Relaxed surfaces of AgHg2InTe4 (I-42m)

Miller indices refer to the conventional cell with roughly a = 6.6 Å, c = 13.2 Å. A slab's termination, or an adsorbate's site, needn't be the most stable one. Unless it was free, the lattice is the bulk crystal's, which may come from another functional.

A (001) slab (2 Ag, 4 Hg, 2 In and 8 Te atoms), relaxed in RPBE with the first 11 atoms held:
16
Lattice="6.7159 0 0 0 6.7159 0 0 0 27.7472" pbc="T T F"
Hg 0 3.358 7.347
Te 4.894 1.41 7.574
Te 1.821 5.306 7.574
Ag 3.358 3.358 9.11
In 0 0 9.365
Te 1.695 1.745 10.91
Te 5.021 4.971 10.91
Hg 3.358 0 12.564
Hg 0 3.358 12.684
Te 5.052 1.613 14.337
Te 1.663 5.103 14.337
In 3.358 3.357 15.876
Ag 6.705 6.708 16.128
Te 1.542 1.938 17.661
Te 5.182 4.761 17.668
Hg 3.367 6.714 17.888

A (101) slab (8 Ag, 16 Hg, 8 In and 32 Te atoms), relaxed in r2SCAN+rVV10:
64
Lattice="6.5002 0 0 0 14.4482 0 0 0 37.6208" pbc="T T F"
Te 1.371 5.162 7.739
Te 4.665 12.079 7.781
Ag 0.001 13.828 8.445
Te 4.735 7.801 9.183
Te 1.966 0.913 9.281
Hg 3.235 4.114 9.252
Hg 6.096 10.225 9.304
In 3.25 12.981 10.015
In 0.071 5.871 10.071
Te 5.145 3.574 11.021
Te 1.706 10.804 10.963
Hg 0.158 0.958 11.385
Hg 3.383 8.497 11.517
Te 1.641 6.448 12.325
Te 4.828 13.56 12.305
Ag 3.268 4.281 12.941
Ag 0.037 11.508 13.058
Te 1.571 2.181 13.628
Te 4.914 9.369 13.734
Hg 3.238 0.107 14.483
Hg 6.464 7.131 14.508
Te 4.804 4.963 15.174
Te 1.655 12.262 15.162
In 0.005 2.839 15.872
In 3.243 10.066 15.88
Te 4.902 0.676 16.667
Te 1.596 7.933 16.676
Hg 3.263 5.78 17.41
Hg 0.006 12.871 17.362
Te 1.662 3.516 18.038
Te 4.871 10.704 18.085
Ag 3.254 1.376 18.775
Ag 0.004 8.599 18.846
Te 1.621 13.718 19.535
Te 4.912 6.459 19.583
Hg 0.013 4.194 20.211
Hg 3.256 11.551 20.259
Te 4.846 2.041 20.945
Te 1.651 9.299 20.954
In 3.255 7.135 21.749
In 6.493 14.357 21.741
Te 1.554 5.011 22.447
Te 4.905 12.161 22.459
Hg 3.213 2.844 23.113
Hg 6.488 9.868 23.137
Te 1.664 0.605 23.887
Te 4.821 7.793 23.993
Ag 3.287 12.915 24.563
Ag 0.018 5.694 24.68
Te 4.891 3.526 25.296
Te 1.578 10.863 25.316
Hg 0.133 1.477 26.103
Hg 3.409 9.016 26.236
Te 1.895 6.401 26.6
Te 4.956 13.619 26.658
In 3.321 4.103 27.55
In 0 11.442 27.606
Te 5.216 9.062 28.34
Hg 2.846 14.198 28.317
Te 1.485 2.173 28.438
Hg 6.486 5.86 28.369
Ag 3.251 10.595 29.176
Te 1.414 12.344 29.839
Te 4.621 4.813 29.882

A (211) slab (4 Ag, 8 Hg, 4 In and 16 Te atoms), relaxed in r2SCAN+rVV10 with the first 12 atoms held:
32
Lattice="7.9215 0 0 -0.0794 12.1347 0 0 0 25.4037" pbc="T T F"
Ag 2.588 6.929 10.745
Te -0.018 7.797 11.1
Hg 1.294 2.594 11.454
Te 6.54 3.433 11.822
In 7.842 10.394 12.163
Te 5.21 11.295 12.532
Hg 6.548 6.059 12.872
Te 3.873 6.915 13.198
Ag 5.255 1.724 13.581
Te 2.649 2.591 13.936
Hg 3.881 9.523 14.29
Te 1.206 10.362 14.658
Te 6.347 5.199 7.482
Te 4.952 0.77 7.883
Hg 0.85 4.701 8.363
Te 3.498 8.608 8.632
Ag 7.265 0.212 8.958
In 5.461 3.119 9.234
Hg 5.856 7.555 9.304
Te 2.925 4.316 9.93
Hg 4.239 10.94 9.926
Te 1.396 12.058 10.444
In 2.505 5.236 15.045
Te 7.722 5.814 15.401
Ag 7.381 8.514 15.696
Hg 1.764 0.798 15.927
Te 6.75 1.454 15.94
Hg 5.477 3.683 16.718
Te 5.011 9.161 16.868
In 4.845 11.85 17.159
Te 3.755 5.508 17.49
Te 2.853 0.923 18.406

A (215) slab (6 Ag, 12 Hg, 6 In and 24 Te atoms), relaxed in r2SCAN+rVV10 with the first 18 atoms held:
48
Lattice="12.1349 0 0 -3.4301 11.64 0 0 0 25.7077" pbc="T T F"
Ag 3.43 6.51 10.788
Te 8.641 1.732 11.06
Hg 6.016 2.761 11.271
Te 7.769 9.627 11.472
In 5.171 10.653 11.753
Te 10.365 5.834 12.015
Hg 7.757 6.904 12.236
Te 0.77 2.137 12.465
Ag 10.342 3.156 12.718
Te -0.012 10.018 12.99
Hg -2.637 11.047 13.2
Te 2.546 6.273 13.402
In -0.052 7.299 13.683
Te 5.142 2.48 13.945
Hg 2.534 3.55 14.165
Te 4.252 10.423 14.395
Ag 1.689 11.442 14.648
Te 6.9 6.664 14.92
Te 7.132 8.364 6.932
Te 9.85 4.745 7.475
Te 0.195 0.878 8.075
Te -0.856 8.81 8.289
In 7.712 6.09 8.388
Hg 5.063 8.825 8.484
Hg 10.181 2.363 8.823
Ag 8.764 9.822 8.856
Te 1.92 5.09 8.958
Te 4.363 1.424 9.434
Hg -0.487 6.353 9.473
In 1.775 2.447 9.779
Hg 0.148 10.493 10.134
Te 3.201 9.294 10.281
Te 6.032 5.512 10.498
Te 9.297 3.122 15.293
Hg 4.176 7.541 15.339
Hg 9.618 0.428 15.402
In 6.557 4.007 15.881
Ag 8.912 8.131 15.937
Te 8.652 10.854 16.005
Hg -0.568 4.13 16.357
Te -0.808 7.02 16.397
In 2.138 0.74 16.754
Te 1.968 3.503 17.062
Hg 1.24 8.681 17.3
Te 1.13 11.431 17.451
Ag 4.176 5.248 17.986
Te 3.744 7.871 18.044
Te 6.004 3.379 18.419
